Relaxed surfaces of Y4Sc2O9 (C2/m)

Miller indices refer to the conventional cell with roughly a = 13.9 Å, b = 3.4 Å, c = 8.5 Å, beta = 101.7°. A slab's termination, or an adsorbate's site, needn't be the most stable one. Unless it was free, the lattice is the bulk crystal's, which may come from another functional.

A (20-1) slab (18 O, 4 Sc and 8 Y atoms), relaxed in r2SCAN:
30
Lattice="3.3954 0 0 1.6977 9.7082 0 0 0 25.8119" pbc="T T F"
O 3.395 7.798 7.711
O 3.395 0.98 7.772
Sc 1.698 8.716 8.36
O 1.698 4.371 8.546
Y 1.698 2.028 8.599
Y 3.395 5.771 8.759
O 1.698 7.189 9.797
O 1.698 0.081 10.05
O 3.395 2.6 10.207
O 3.395 5.32 11.007
Y 1.698 3.92 11.292
Sc 3.395 0.884 11.364
Y 3.395 7.62 11.365
O 1.698 1.773 12.321
O 1.698 8.773 12.261
O 1.698 4.315 13.491
O 3.395 7.023 13.551
Sc 3.395 5.205 14.448
Y 1.698 8.176 14.446
Y 1.698 2.169 14.52
O 3.395 0.768 14.805
O 3.395 3.488 15.604
O 1.698 6.007 15.762
O 3.395 8.607 16.015
Y 3.395 0.318 17.053
Y 1.698 4.06 17.212
O 1.698 1.717 17.266
Sc 3.395 7.081 17.452
O 3.395 5.108 18.04
O 1.698 7.999 18.101

A (20-1) slab (27 O, 6 Sc and 12 Y atoms), relaxed in r2SCAN with the first 19 atoms held:
45
Lattice="3.3954 0 0 1.6977 9.7082 0 0 0 31.6787" pbc="T T F"
O 1.698 8.749 12.225
O 1.698 1.767 12.295
O 1.698 4.321 13.517
O 3.395 7.048 13.586
Sc 3.395 5.184 14.399
Y 1.698 8.221 14.437
Y 1.698 2.146 14.558
O 3.395 0.764 14.708
O 3.395 3.548 15.634
O 1.698 6.088 15.839
O 3.395 8.629 16.045
O 1.698 1.705 16.971
Y 3.395 0.323 17.121
Y 1.698 3.956 17.242
Sc 3.395 6.993 17.279
O 3.395 5.129 18.092
O 1.698 7.855 18.162
O 3.395 0.702 19.384
O 1.698 3.428 19.453
O 3.395 7.771 7.717
O 3.395 0.954 7.759
Sc 1.698 8.696 8.367
Y 1.698 1.994 8.594
O 1.698 4.349 8.572
Y 3.395 5.752 8.766
O 1.698 7.155 9.797
O 1.698 0.054 10.03
O 3.395 2.58 10.196
O 3.395 5.297 11.037
Y 1.698 3.89 11.278
Sc 3.395 0.879 11.375
Y 3.395 7.603 11.361
Sc 1.698 1.589 20.304
Y 3.395 4.574 20.318
Y 1.698 8.287 20.401
O 3.395 6.879 20.641
O 3.395 9.597 21.483
O 3.395 2.415 21.649
O 1.698 5.022 21.882
Y 3.395 6.425 22.912
Y 3.395 0.475 23.084
O 1.698 7.828 23.107
Sc 1.698 3.481 23.312
O 1.698 1.515 23.92
O 3.395 4.406 23.962
